Relaxed structures from a DFT study of one HCl molecule in borophosphosilicate glass with three B and two P to 14 Si (modelled as Si28B6P4O75)

They can include metastable forms, forms that only their symmetry keeps from distorting, and reference structures, such as a clean host or a free molecule. Many lattices were held, and may come from another functional. Learned potentials proposed many of the starting structures, and made any amorphous part.

A cell of the film with one added HCl (6 B, 1 Cl, 1 H, 75 O, 4 P and 28 Si atoms), relaxed in r2SCAN+rVV10:
115
Lattice="11.5217 0.0742 -0.0318 0.0749 11.6752 -0.374 -0.0308 -0.3733 11.58" pbc="T T T"
O 2.003 3.323 0.238
Si 8.494 8.117 0.222
O 4.166 7.69 0.299
O 3.803 10.42 0.322
O 6.355 11.057 0.289
Si 0.31 0.704 0.445
Si 7.194 0.702 0.391
Si 3.586 3.643 0.391
O 1.829 6.614 0.353
O 9.195 9.542 0.448
O 3.869 5.23 0.57
O 11.172 11.269 0.832
P 3.314 6.66 0.862
O 8.655 0.445 1.02
O 9.476 5.128 1.074
O 6.5 1.956 1.166
Si 5.071 10.77 1.237
Si 9.628 10.895 1.188
B 1.125 3.176 1.277
O 0.348 2.049 1.367
O 4.106 2.958 1.749
O 8.273 7.411 1.665
Si 5.288 1.987 2.242
O 1.049 4.119 2.253
Si 8.798 5.987 2.266
O 4.695 0.494 2.407
H 10.332 2.427 2.366
O 3.105 6.727 2.423
O 5.442 9.68 2.38
O 9.494 10.738 2.786
O 7.487 5.257 2.877
Cl 9.426 2.717 3.245
O 9.965 6.257 3.341
O 5.238 5.574 3.416
B 6.545 5.895 3.638
O 5.763 2.542 3.694
Si 3.723 5.959 3.73
B 5.291 9.796 3.74
Si 1.41 3.994 3.83
O 2.867 4.647 4.065
Si 10.323 11.05 4.136
O 11.444 0.399 4.151
O 1.543 2.428 4.182
O 4.152 10.375 4.233
O 6.917 6.859 4.514
O 6.256 9.371 4.596
O 0.314 4.784 4.7
O 10.975 9.684 4.725
Si 10.512 5.788 4.779
Si 0.964 1.194 5.044
O 3.546 6.979 5.012
O 6.945 0.968 5.167
P 5.787 2.037 5.175
O 8.699 8.604 5.245
O 4.479 1.208 5.317
Si 7.141 8.228 5.304
Si 3.755 11.507 5.301
O 2.132 0.205 5.528
O 9.331 4.983 5.516
O 10.912 7.141 5.579
O 9.287 -0.014 5.656
Si 10.246 8.607 5.69
Si 8.205 1.024 6.24
O 5.95 3.075 6.176
O 0.2 1.818 6.318
O 8.783 2.514 6.287
O 5.256 5.724 6.44
P 4.099 6.609 6.446
Si 9.161 3.997 6.784
O 4.054 11.024 6.802
O 6.795 8.157 6.892
O 4.403 7.998 7.095
O 2.87 6.023 7.228
O 10.401 9.073 7.225
O 1.739 3.674 7.381
Si 0.351 2.886 7.504
O 10.634 3.974 7.502
O 7.63 0.476 7.632
O 8.081 4.676 7.748
B 5.705 8.004 7.683
Si 2.734 4.675 8.156
Si 4.637 11.42 8.253
O 4.115 3.931 8.424
O 10.889 -0.168 8.469
Si 10.265 10.053 8.471
O 6.053 10.659 8.487
O 4.801 1.345 8.608
Si 7.505 11.385 8.658
O 0.408 1.982 8.893
O 8.725 10.321 8.884
O 9.411 1.83 8.97
O 5.762 7.857 9.015
P 10.686 1.186 9.244
Si 4.97 2.823 9.225
Si 7.52 4.524 9.245
O 6.496 3.287 9.349
O 3.601 10.957 9.395
O 2.098 5.118 9.567
O 6.777 5.868 9.74
O 11.147 9.483 9.691
O 0.545 7.248 9.836
B 6.561 7.203 9.909
B 0.708 8.596 9.948
O 8.808 4.293 10.199
O 1.924 9.103 10.287
O 7.281 0.598 10.386
Si 1.054 5.884 10.514
O 10.87 0.821 10.73
O 4.341 2.704 10.718
Si 2.803 10.4 10.676
O 11.328 4.978 10.783
O 7.107 7.912 10.943
O 9.46 6.777 10.955
Si 9.755 5.185 11.126
O 1.744 -0.082 11.552

A cell of the film with one added HCl (6 B, 1 Cl, 1 H, 75 O, 4 P and 28 Si atoms), relaxed in r2SCAN+rVV10:
115
Lattice="11.5217 0.0742 -0.0318 0.0749 11.6752 -0.374 -0.0308 -0.3733 11.58" pbc="T T T"
O 2.04 3.357 0.235
Si 8.462 8.123 0.24
O 3.831 10.489 0.196
O 6.349 11.16 0.197
Si 7.224 0.788 0.381
Si 3.619 3.696 0.354
O 3.918 5.307 0.41
O 1.739 6.464 0.423
O 9.124 9.574 0.43
Si 0.282 0.742 0.459
O 3.894 7.816 0.592
O 11.126 11.297 0.81
P 3.203 6.585 0.952
O 8.628 0.492 1.11
O 6.523 2.045 1.146
O 9.435 5.117 1.09
Si 5.068 10.867 1.139
Si 9.602 10.906 1.194
B 1.198 3.161 1.308
O 0.42 2.051 1.399
H 2.713 8.966 1.586
O 8.27 7.427 1.697
O 4.159 3.106 1.751
Si 5.298 2.066 2.207
O 4.656 0.586 2.303
O 1.198 4.086 2.308
Si 8.814 6.008 2.29
O 5.474 9.776 2.267
Cl 1.742 9.374 2.359
O 3.03 6.406 2.494
O 9.489 10.681 2.788
O 7.538 5.252 2.941
O 10.017 6.263 3.332
O 5.274 5.475 3.471
B 5.39 9.843 3.635
O 5.785 2.551 3.678
B 6.568 5.85 3.7
Si 3.755 5.804 3.824
Si 1.468 3.92 3.894
Si 10.292 10.996 4.149
O 11.378 0.389 4.185
O 1.532 2.35 4.219
O 4.288 10.414 4.197
O 2.932 4.502 4.266
O 6.393 9.364 4.415
O 6.879 6.828 4.579
O 0.342 4.746 4.693
Si 10.556 5.771 4.769
O 10.972 9.652 4.751
O 3.593 6.91 5.035
Si 0.97 1.105 5.064
O 6.889 0.948 5.169
P 5.763 2.054 5.158
O 4.425 1.268 5.284
Si 7.149 8.239 5.278
O 8.725 8.524 5.283
Si 3.796 11.506 5.255
O 9.364 4.928 5.448
O 2.146 0.092 5.477
O 10.943 7.104 5.611
O 9.219 -0.087 5.65
Si 10.268 8.568 5.727
Si 8.173 0.997 6.217
O 8.804 2.47 6.182
O 5.949 3.095 6.152
O 0.258 1.711 6.378
P 4.094 6.61 6.503
O 5.275 5.758 6.583
Si 9.188 3.942 6.718
O 4.147 11.033 6.748
O 6.721 8.287 6.844
O 4.347 8.024 7.12
O 2.841 6.028 7.246
O 10.423 9.065 7.255
O 1.748 3.651 7.37
O 10.656 3.92 7.437
Si 0.376 2.838 7.51
O 7.598 0.506 7.628
O 8.122 4.626 7.692
B 5.667 8.072 7.667
Si 2.698 4.677 8.166
O 10.935 -0.18 8.54
O 4.089 3.969 8.458
Si 10.271 10.052 8.5
Si 4.562 -0.216 8.597
O 4.776 1.386 8.56
O 6.049 10.733 8.564
O 9.438 1.829 8.887
O 0.428 1.992 8.933
O 8.723 10.346 8.866
Si 7.443 -0.24 9.044
O 5.779 7.938 9
Si 4.962 2.845 9.206
Si 7.522 4.536 9.178
P 10.695 1.199 9.263
O 6.486 3.315 9.297
O 3.527 11.002 9.293
O 2.033 5.107 9.566
O 6.802 5.915 9.602
O 11.107 9.451 9.736
O 0.527 7.237 9.93
B 6.57 7.23 9.86
B 0.688 8.588 9.984
O 8.756 4.298 10.196
O 1.919 9.11 10.235
O 7.38 0.681 10.383
Si 0.996 5.836 10.546
Si 2.764 10.441 10.594
O 4.38 2.69 10.716
O 10.807 0.905 10.771
O 11.261 4.936 10.766
O 9.427 6.772 10.983
O 7.061 7.868 10.969
Si 9.702 5.173 11.137
O 1.68 -0.077 11.48

A cell of the film with one added HCl (6 B, 1 Cl, 1 H, 75 O, 4 P and 28 Si atoms), relaxed in r2SCAN+rVV10:
115
Lattice="11.5217 0.0742 -0.0318 0.0749 11.6752 -0.374 -0.0308 -0.3733 11.58" pbc="T T T"
O 1.997 3.388 0.219
Si 8.496 8.111 0.243
O 1.926 6.559 0.32
O 4.237 7.681 0.254
O 3.722 10.428 0.326
O 6.276 11.063 0.26
Si 7.136 0.698 0.394
Si 3.592 3.631 0.356
Si 0.267 0.772 0.473
O 3.983 5.206 0.456
O 9.159 9.553 0.476
P 3.416 6.62 0.805
O 11.113 11.336 0.841
O 8.578 0.447 1.065
O 9.505 5.11 1.098
O 6.447 1.955 1.169
Si 5.004 10.768 1.223
Si 9.591 10.914 1.203
B 1.139 3.218 1.282
O 0.38 2.095 1.397
O 4.064 2.965 1.745
O 8.261 7.388 1.68
Si 5.233 1.98 2.243
Cl 0.665 8.451 2.191
O 1.099 4.163 2.263
Si 8.829 5.982 2.279
O 4.638 0.489 2.406
O 3.25 6.638 2.37
O 5.399 9.675 2.355
O 9.45 10.757 2.808
O 7.565 5.195 2.918
H 0.265 8.941 3.325
O 9.99 6.269 3.353
O 5.313 5.473 3.462
O 5.713 2.526 3.697
B 6.611 5.827 3.672
Si 3.801 5.908 3.719
B 5.282 9.767 3.718
Si 1.44 4.012 3.837
O 2.903 4.637 4.098
O 11.353 0.48 4.154
O 1.536 2.445 4.2
Si 10.269 11.096 4.15
O 4.157 10.333 4.253
O 6.967 6.824 4.52
O 6.272 9.329 4.539
O 0.34 4.804 4.707
O 10.968 9.73 4.732
Si 10.546 5.816 4.788
Si 0.95 1.199 5.032
O 3.636 6.965 4.977
O 6.922 0.971 5.165
P 5.748 2.024 5.176
O 8.709 8.614 5.238
O 4.449 1.182 5.324
Si 7.153 8.213 5.286
Si 3.722 11.478 5.288
O 2.099 0.152 5.434
O 9.371 4.997 5.521
O 10.94 7.183 5.576
O 9.241 -0.023 5.696
Si 10.243 8.632 5.708
O 8.8 2.524 6.217
O 5.913 3.061 6.179
Si 8.171 1.05 6.25
O 0.23 1.777 6.352
P 4.142 6.597 6.431
O 5.31 5.728 6.468
Si 9.19 3.989 6.773
O 3.969 11.026 6.81
O 6.803 8.17 6.873
O 4.414 7.988 7.094
O 2.893 5.996 7.168
O 10.404 9.115 7.231
O 1.775 3.639 7.362
Si 0.38 2.869 7.516
O 10.666 3.961 7.483
O 7.588 0.54 7.649
B 5.72 8.004 7.676
O 8.107 4.637 7.751
Si 2.749 4.67 8.127
O 4.13 3.948 8.45
O 10.901 -0.159 8.539
Si 10.243 10.072 8.498
O 6.019 10.67 8.456
Si 4.523 -0.242 8.615
O 4.797 1.352 8.558
Si 7.464 11.404 8.65
O 9.418 1.856 8.917
O 0.418 1.995 8.922
O 8.691 10.344 8.856
O 5.794 7.865 9.006
Si 4.975 2.812 9.221
P 10.678 1.218 9.267
Si 7.538 4.511 9.251
O 6.501 3.283 9.365
O 3.584 10.999 9.412
O 2.07 5.135 9.505
O 6.798 5.866 9.717
O 11.073 9.452 9.725
O 0.532 7.248 9.89
B 6.58 7.199 9.902
B 0.665 8.599 9.97
O 8.822 4.295 10.216
O 1.882 9.138 10.242
O 7.253 0.598 10.391
Si 1.074 5.874 10.518
O 4.332 2.622 10.703
Si 2.745 10.434 10.666
O 10.805 0.911 10.77
O 11.348 4.973 10.807
O 7.119 7.896 10.947
O 9.474 6.771 10.99
Si 9.775 5.18 11.149
O 1.674 -0.055 11.522

A cell of the film with one added HCl (6 B, 1 Cl, 1 H, 75 O, 4 P and 28 Si atoms), relaxed in r2SCAN+rVV10:
115
Lattice="11.5217 0.0742 -0.0318 0.0749 11.6752 -0.374 -0.0308 -0.3733 11.58" pbc="T T T"
O 2.002 3.364 0.242
Si 8.51 8.118 0.243
O 4.175 7.714 0.295
O 3.773 10.465 0.307
O 6.331 11.086 0.284
Si 7.179 0.728 0.408
Si 3.585 3.657 0.398
O 1.848 6.622 0.36
Si 0.281 0.745 0.451
O 3.9 5.246 0.531
O 9.189 9.554 0.466
P 3.339 6.668 0.85
O 11.161 11.29 0.831
O 8.631 0.464 1.056
O 9.492 5.112 1.082
O 6.49 1.981 1.19
Si 5.041 10.798 1.224
Si 9.623 10.915 1.196
B 1.115 3.196 1.279
O 0.346 2.079 1.365
O 8.286 7.404 1.685
O 4.095 2.991 1.773
Si 5.27 2.008 2.257
O 1.057 4.141 2.262
Si 8.828 5.983 2.272
O 4.672 0.516 2.408
O 3.156 6.708 2.418
O 5.409 9.695 2.356
O 9.484 10.749 2.794
O 7.544 5.218 2.896
O 10.002 6.246 3.34
O 5.268 5.469 3.379
B 6.56 5.842 3.616
O 5.764 2.547 3.711
Si 3.768 5.911 3.707
B 5.262 9.796 3.715
Si 1.415 3.995 3.833
O 2.874 4.638 4.08
Si 10.306 11.048 4.148
O 11.391 0.442 4.169
O 1.538 2.429 4.188
O 4.124 10.363 4.223
O 6.859 6.848 4.471
O 6.233 9.367 4.563
O 0.321 4.779 4.717
O 10.969 9.687 4.732
Si 10.52 5.786 4.791
Si 0.955 1.198 5.049
O 3.672 6.925 5.003
O 8.694 8.572 5.11
O 6.922 0.948 5.177
P 5.771 2.024 5.184
Si 7.138 8.222 5.235
O 4.454 1.207 5.294
Si 3.741 11.502 5.289
O 2.118 0.198 5.515
O 9.335 4.944 5.484
O 10.879 7.138 5.608
O 9.253 -0.043 5.668
Si 10.205 8.606 5.669
Si 8.184 1.009 6.25
O 8.794 2.49 6.242
O 5.935 3.044 6.204
O 0.211 1.817 6.336
P 4.187 6.544 6.442
O 5.364 5.693 6.498
Si 9.165 3.969 6.765
O 6.849 8.164 6.838
O 4.096 11.035 6.784
O 4.469 7.955 7.09
Cl 1.649 9.111 7.065
O 2.937 5.977 7.193
O 10.218 9.098 7.202
H 2.905 8.876 7.275
O 1.744 3.666 7.415
Si 0.353 2.881 7.524
O 10.635 3.969 7.488
O 7.611 0.485 7.651
O 8.086 4.639 7.735
B 5.789 7.994 7.659
Si 2.751 4.668 8.17
O 10.833 -0.162 8.469
O 4.128 3.93 8.458
Si 10.209 10.06 8.472
O 6.035 10.673 8.522
Si 4.549 -0.245 8.632
O 4.79 1.352 8.621
Si 7.481 11.41 8.688
O 0.388 1.975 8.909
O 8.689 10.347 8.945
O 9.39 1.859 8.956
O 5.857 7.874 8.988
P 10.65 1.192 9.249
Si 7.541 4.511 9.243
Si 4.981 2.819 9.254
O 6.508 3.284 9.371
O 3.559 10.943 9.364
O 2.116 5.16 9.561
O 6.806 5.863 9.73
O 11.107 9.466 9.662
O 0.534 7.252 9.845
B 6.609 7.199 9.906
B 0.682 8.604 9.933
O 8.834 4.301 10.194
O 1.877 9.119 10.333
O 7.263 0.64 10.406
Si 1.065 5.9 10.522
O 10.815 0.829 10.737
O 4.354 2.685 10.746
Si 2.757 10.428 10.666
O 11.349 4.979 10.792
O 9.481 6.776 10.985
O 7.122 7.895 10.963
Si 9.776 5.182 11.136
O 1.707 -0.042 11.517

A cell of the film with one added HCl (6 B, 1 Cl, 1 H, 75 O, 4 P and 28 Si atoms), relaxed in r2SCAN+rVV10:
115
Lattice="11.5217 0.0742 -0.0318 0.0749 11.6752 -0.374 -0.0308 -0.3733 11.58" pbc="T T T"
O 6.016 11.257 0.051
O 2.07 3.43 0.303
Si 8.562 8.073 0.312
Si 7.063 0.754 0.353
O 3.488 10.572 0.364
Si 0.132 0.904 0.467
Si 3.631 3.832 0.486
O 3.879 5.44 0.616
O 1.8 6.716 0.565
O 9.253 9.499 0.572
O 11.038 11.449 0.87
O 8.41 0.329 1.124
O 9.404 5.021 1.148
Si 4.836 10.975 1.128
O 6.462 2.041 1.163
O 4.03 7.893 1.178
O 0.268 2.253 1.346
B 1.178 3.267 1.335
P 3.208 6.704 1.256
Si 9.551 10.916 1.265
O 8.311 7.366 1.756
O 4.16 3.228 1.878
O 5.385 9.943 2.22
O 4.509 0.694 2.323
Si 5.26 2.122 2.252
O 1.254 4.13 2.387
Si 8.834 5.94 2.354
O 2.867 6.366 2.75
O 9.481 10.771 2.868
O 7.542 5.252 3.048
O 10.083 6.15 3.353
O 5.242 5.428 3.491
B 5.564 9.941 3.56
O 5.804 2.553 3.719
B 6.513 5.895 3.68
Si 1.521 3.886 3.961
Si 3.759 5.77 3.981
O 6.789 9.569 4.026
O 1.607 2.3 4.181
Si 10.312 11.033 4.22
O 11.356 0.471 4.282
O 6.702 7.01 4.425
O 4.554 10.28 4.423
O 2.954 4.464 4.452
O 11.066 9.685 4.732
O 0.36 4.637 4.785
Si 10.622 5.727 4.813
O 8.898 8.338 4.997
Si 7.303 8.385 4.974
O 6.964 0.925 5.112
Si 1.087 1.064 5.062
P 5.817 2.005 5.176
O 3.736 6.863 5.213
O 2.238 -0.046 5.253
O 4.489 1.197 5.297
Si 3.862 11.442 5.278
O 9.317 11.527 5.407
O 9.406 4.971 5.549
O 11.101 7.093 5.567
Si 10.363 8.533 5.631
O 8.859 2.442 6.133
Si 8.18 0.986 6.241
O 6 2.995 6.222
O 0.595 1.653 6.479
O 6.835 8.665 6.487
O 5.497 5.648 6.619
P 4.341 6.53 6.629
Si 9.256 3.885 6.744
O 3.965 11.127 6.85
O 4.706 7.937 7.247
O 10.321 9.056 7.156
O 10.742 3.818 7.413
O 3.082 6.055 7.444
B 6.113 8.145 7.493
O 7.448 0.554 7.604
Si 0.501 2.801 7.592
O 1.818 3.712 7.587
O 8.196 4.514 7.759
O 11.027 11.394 8.261
Si 2.813 4.713 8.359
Si 10.15 9.993 8.441
O 4.207 3.989 8.582
O 5.945 10.71 8.558
Si 4.453 -0.2 8.696
O 9.425 1.728 8.719
O 6.672 7.898 8.673
O 8.616 10.358 8.749
O 4.727 1.391 8.775
H 4.008 7.918 8.865
Si 7.334 -0.235 9.005
O 0.407 1.929 9.002
P 10.649 1.14 9.245
Si 7.647 4.436 9.262
Si 5.032 2.856 9.366
O 6.586 3.236 9.414
O 3.433 10.987 9.397
O 6.934 5.809 9.742
O 10.803 9.235 9.695
O 2.146 5.142 9.758
B 6.902 7.171 9.801
O 0.558 7.219 9.984
B 0.485 8.577 10.017
Cl 4.082 7.701 10.137
O 8.951 4.224 10.21
O 1.576 9.322 10.306
O 7.325 0.655 10.37
Si 1.095 5.898 10.711
Si 2.545 10.55 10.666
O 10.605 0.948 10.778
O 4.453 2.844 10.88
O 11.405 4.941 10.992
O 7.224 7.853 10.953
O 9.532 6.704 11.085
Si 9.808 5.108 11.235
O 1.535 0.131 11.461

A cell of the film with one added HCl (6 B, 1 Cl, 1 H, 75 O, 4 P and 28 Si atoms), relaxed in r2SCAN+rVV10:
115
Lattice="11.5217 0.0742 -0.0318 0.0749 11.6752 -0.374 -0.0308 -0.3733 11.58" pbc="T T T"
Si 8.638 8.11 0.08
O 6.243 11.353 0.079
Si 7.264 0.866 0.322
O 2.246 3.335 0.291
O 3.774 10.508 0.262
Si 0.331 0.744 0.412
Si 3.725 4.01 0.357
O 3.711 5.647 0.394
O 9.305 9.537 0.354
O 1.352 6.14 0.59
O 2.941 8.065 0.775
O 11.189 11.315 0.807
O 9.362 5.035 0.991
O 8.629 0.423 1.057
O 6.671 2.169 1.108
P 2.745 6.669 1.097
Si 9.661 10.892 1.147
Si 4.971 11.199 1.07
B 1.373 3.112 1.325
O 0.551 2.031 1.354
O 8.411 7.431 1.56
Cl 5.499 7.795 1.583
O 4.468 3.602 1.725
O 4.426 1.025 1.889
H 6.762 7.787 1.88
Si 5.375 2.326 2.074
Si 8.817 5.969 2.196
O 1.342 3.995 2.355
O 5.527 10.51 2.41
O 2.845 6.353 2.626
O 9.52 10.665 2.738
O 7.47 5.36 2.857
O 10.038 6.183 3.223
O 5.83 2.529 3.616
O 5.236 5.473 3.599
B 6.52 5.917 3.688
B 5.41 10.022 3.668
Si 1.519 3.859 3.949
Si 3.707 5.788 3.902
Si 10.303 10.98 4.111
O 11.415 0.354 4.175
O 1.575 2.295 4.292
O 6.494 9.445 4.257
O 2.955 4.453 4.387
O 4.229 10.18 4.358
O 6.869 6.897 4.553
O 0.344 4.706 4.656
Si 10.56 5.731 4.683
O 10.966 9.623 4.7
O 4.424 1.089 5.03
O 6.892 0.905 5.092
Si 0.975 1.053 5.108
P 5.72 1.958 5.06
O 3.521 6.9 5.104
Si 7.126 8.324 5.226
O 9.357 4.887 5.335
O 8.712 8.543 5.307
Si 3.784 11.423 5.277
O 10.913 7.074 5.522
O 9.236 -0.076 5.604
O 2.131 0.026 5.559
Si 10.269 8.549 5.689
O 8.721 2.484 6.127
O 5.774 2.949 6.121
Si 8.154 0.985 6.157
O 0.222 1.672 6.393
Si 9.149 3.95 6.634
P 4.033 6.65 6.573
O 5.243 5.838 6.675
O 6.609 8.434 6.754
O 4.239 11.14 6.781
O 4.264 8.084 7.154
O 10.484 9.04 7.211
O 1.639 3.716 7.34
O 2.791 6.069 7.339
O 10.58 3.885 7.407
Si 0.318 2.83 7.5
O 7.558 0.495 7.554
O 8.114 4.729 7.574
B 5.61 8.15 7.623
Si 2.631 4.666 8.177
O 11.188 11.403 8.243
O 4.01 3.903 8.325
Si 10.34 9.996 8.484
O 6.125 10.77 8.606
Si 4.615 -0.222 8.67
O 4.702 1.378 8.804
O 9.49 1.655 8.755
O 8.801 10.383 8.799
O 0.439 1.995 8.927
O 5.808 7.981 8.943
Si 7.52 -0.194 9.009
O 6.477 3.328 9.035
Si 7.481 4.567 9.041
P 10.758 1.128 9.242
Si 4.947 2.914 9.167
O 3.598 10.838 9.293
O 6.801 5.941 9.541
O 2.035 4.997 9.641
B 6.652 7.278 9.747
O 11.074 9.278 9.719
O 0.583 7.119 10.003
B 0.699 8.474 9.985
O 8.66 4.223 10.093
O 1.904 9.064 10.164
O 7.493 0.753 10.334
O 11.172 4.724 10.581
Si 0.904 5.664 10.575
Si 2.764 10.361 10.578
O 4.55 3.104 10.722
O 10.8 0.936 10.773
O 7.276 7.946 10.771
O 9.52 6.663 10.868
Si 9.653 5.042 11.026
O 1.671 -0.116 11.344

A cell of the film with one added HCl (6 B, 1 Cl, 1 H, 75 O, 4 P and 28 Si atoms), relaxed in r2SCAN+rVV10:
115
Lattice="11.4951 -0.2187 0.25 -0.2227 11.9696 -0.2084 0.2532 -0.2089 11.893" pbc="T T T"
B 1.705 1.524 0.127
O 1.988 2.853 0.3
O 4.744 7.146 0.304
O 6.499 5.273 0.477
O 3.895 4.663 0.643
O 11.27 10.126 0.828
O 5.239 9.65 0.924
Si 5.046 5.738 1.029
O 1.06 0.803 1.095
O 4.594 1.424 1.147
O 8.545 3.725 1.17
Si 2.705 3.82 1.373
Si 0.611 11.331 1.566
O 2.017 10.677 2.02
O 1.673 4.811 2.092
O 6.36 11.605 2.333
B 4.403 2.045 2.366
Si 5.667 10.155 2.389
O 7.776 1.794 2.498
O 3.409 2.933 2.547
P 8.422 3.215 2.621
O 5.11 5.915 2.625
O 9.937 2.848 2.898
O 6.742 9.16 3.103
O 11.165 11.227 3.115
O 4.342 10.349 3.267
Si 6.643 0.999 3.353
O 5.246 1.79 3.401
O 8.632 10.542 3.536
Si 2.77 10.607 3.459
O 7.747 4.078 3.575
Si 1.425 5.404 3.566
O 1.911 6.944 3.585
B 7.968 9.341 3.703
O 0.53 2.394 3.86
O 11.341 5.171 4.119
Si 9.931 11.316 4.112
P 10.588 2.289 4.25
Si 5.148 6.29 4.193
O 2.725 0.07 4.383
O 4.282 7.651 4.432
O 2.224 9.389 4.367
O 9.804 0.955 4.516
O 8.527 8.351 4.456
Si 2.691 7.872 4.648
O 6.63 6.552 4.713
O 2.189 4.611 4.751
O 7.079 0.844 4.918
O 4.514 5.089 5.063
O 9.122 5.855 5.206
O 10.025 3.276 5.333
Si 8.038 7.03 5.282
B 3.36 4.476 5.445
Si 10.384 4.907 5.379
O 10.276 10.714 5.562
B 2.692 0.336 5.721
O 2.115 1.462 6.216
O 2.316 7.446 6.156
P 6.4 0.866 6.326
O 5.855 11.328 6.364
O 2.98 11.354 6.364
O 5.229 1.731 6.456
O 3.361 3.758 6.601
O 11.106 5.2 6.782
O 7.926 7.451 6.837
O 8.082 10.225 7.039
Si 9.63 10.727 7.04
O 7.552 1.225 7.294
Si 2.357 2.674 7.254
Si 6.531 10.361 7.496
H 5.471 2.967 7.611
O 0.934 3.378 7.58
O 5.623 9.046 7.604
B 2.609 11.31 7.671
O 9.923 0.301 7.777
Si 0.402 4.876 7.843
Si 2.2 7.317 7.757
O 10.476 9.715 7.956
O 1.307 11.03 7.972
O 1.638 5.863 8.153
O 1.129 8.422 8.245
Si 8.814 1.34 8.336
Si 7.819 6.891 8.339
O 9.237 2.875 8.386
O 8.507 5.444 8.386
O 3.649 7.53 8.438
Si 0.392 9.818 8.472
Cl 5.85 3.803 8.559
O 2.946 2.142 8.666
O 3.483 11.622 8.668
O 6.253 6.837 8.79
Si 5.136 8.016 8.781
O 6.464 11.065 8.931
Si 9.266 4.282 9.197
O 10.835 4.664 9.322
O 8.587 7.932 9.335
Si 3.432 1.023 9.715
O 8.438 0.845 9.834
O 0.066 10.005 10.056
Si 7.402 11.512 10.159
O 5.171 8.713 10.256
O 4.806 1.431 10.43
O 8.568 4.155 10.633
O 8.379 10.292 10.568
O 2.304 0.708 10.846
Si 8.555 8.687 10.762
O 0.896 7.983 11.402
O 6.683 -0.026 11.594
O 7.348 8.076 11.637
O 9.936 8.437 11.585
P 11.453 8.866 11.574
Si 5.757 1.299 11.71
Si 5.733 8.283 11.719
O 6.737 2.561 11.768
Si 7.674 3.841 11.91

A cell of the film with one added HCl (6 B, 1 Cl, 1 H, 75 O, 4 P and 28 Si atoms), relaxed in r2SCAN+rVV10:
115
Lattice="11.4951 -0.2187 0.25 -0.2227 11.9696 -0.2084 0.2532 -0.2089 11.893" pbc="T T T"
B 1.707 1.555 0.144
O 4.796 7.05 0.285
O 2.021 2.864 0.351
O 6.605 5.226 0.577
O 4.04 4.54 0.742
O 5.231 9.578 0.926
O 11.192 10.178 0.878
O 0.968 0.853 1.063
O 4.591 1.416 1.13
O 8.662 3.62 1.128
Si 5.128 5.683 1.078
Si 2.762 3.798 1.435
Si 0.581 11.401 1.578
O 2.023 10.797 1.982
O 1.79 4.822 2.184
O 6.381 11.586 2.271
B 4.435 2.02 2.367
Si 5.667 10.148 2.367
O 7.886 1.716 2.503
O 3.405 2.852 2.603
P 8.521 3.144 2.593
O 5.141 5.959 2.656
O 10.031 2.785 2.903
O 6.737 9.168 3.114
O 4.342 10.398 3.227
O 11.182 11.254 3.159
Si 6.705 0.96 3.329
O 5.345 1.807 3.348
Si 2.777 10.693 3.423
O 7.825 4.038 3.504
O 8.638 10.552 3.516
Si 1.443 5.417 3.63
O 1.863 6.977 3.649
B 7.964 9.359 3.704
O 0.562 2.367 3.985
O 11.344 5.133 4.094
Si 9.93 11.306 4.138
Si 5.129 6.366 4.211
P 10.615 2.263 4.301
O 2.189 9.46 4.275
O 2.786 0.142 4.387
O 4.256 7.73 4.4
O 8.526 8.383 4.473
O 9.816 0.939 4.574
Si 2.667 7.966 4.633
O 6.606 6.619 4.742
O 7.095 0.771 4.903
O 2.173 4.666 4.863
O 4.492 5.19 5.104
O 9.098 5.864 5.117
O 9.989 3.274 5.323
Si 10.345 4.904 5.328
Si 8.038 7.05 5.275
B 3.369 4.549 5.524
O 10.252 10.649 5.57
B 2.755 0.378 5.735
O 2.319 7.659 6.172
P 6.328 0.815 6.279
O 2.21 1.503 6.27
O 5.122 1.619 6.323
O 5.845 11.258 6.329
O 2.942 11.324 6.354
O 3.422 3.838 6.68
O 11.024 5.215 6.742
O 7.962 7.415 6.846
Si 9.598 10.698 7.043
O 8.062 10.17 7.07
O 7.432 1.227 7.302
Si 2.403 2.739 7.286
O 0.945 3.418 7.531
Si 6.498 10.313 7.481
O 5.614 8.981 7.597
O 9.853 0.292 7.711
Si 2.173 7.392 7.746
B 2.596 11.364 7.669
Si 0.368 4.901 7.775
O 1.577 5.932 8.001
O 10.465 9.744 8.005
O 1.299 11.093 8.012
Si 8.734 1.302 8.296
O 8.386 5.331 8.348
Si 7.78 6.816 8.324
O 1.126 8.477 8.333
O 9.181 2.828 8.38
O 3.614 7.518 8.463
Si 0.39 9.882 8.507
O 3.485 11.731 8.632
O 2.931 2.258 8.742
O 6.204 6.748 8.739
Si 5.119 7.96 8.776
O 6.394 11.022 8.913
Si 9.241 4.241 9.169
O 10.793 4.674 9.252
O 8.56 7.819 9.351
Si 3.449 1.103 9.727
O 8.392 0.784 9.796
O 0.067 10.094 10.096
Si 7.348 11.461 10.128
O 5.206 8.641 10.256
O 4.848 1.513 10.407
O 8.327 10.232 10.518
O 8.57 4.137 10.622
Si 8.537 8.637 10.743
O 2.357 0.732 10.881
Cl 1.901 5.429 10.984
H 1.405 6.639 11.218
O 0.923 8.122 11.47
O 9.948 8.44 11.546
O 6.644 -0.061 11.568
P 11.423 8.961 11.6
Si 5.768 1.299 11.706
O 7.371 8.029 11.668
Si 5.751 8.211 11.727
O 6.792 2.526 11.784
Si 7.744 3.796 11.938
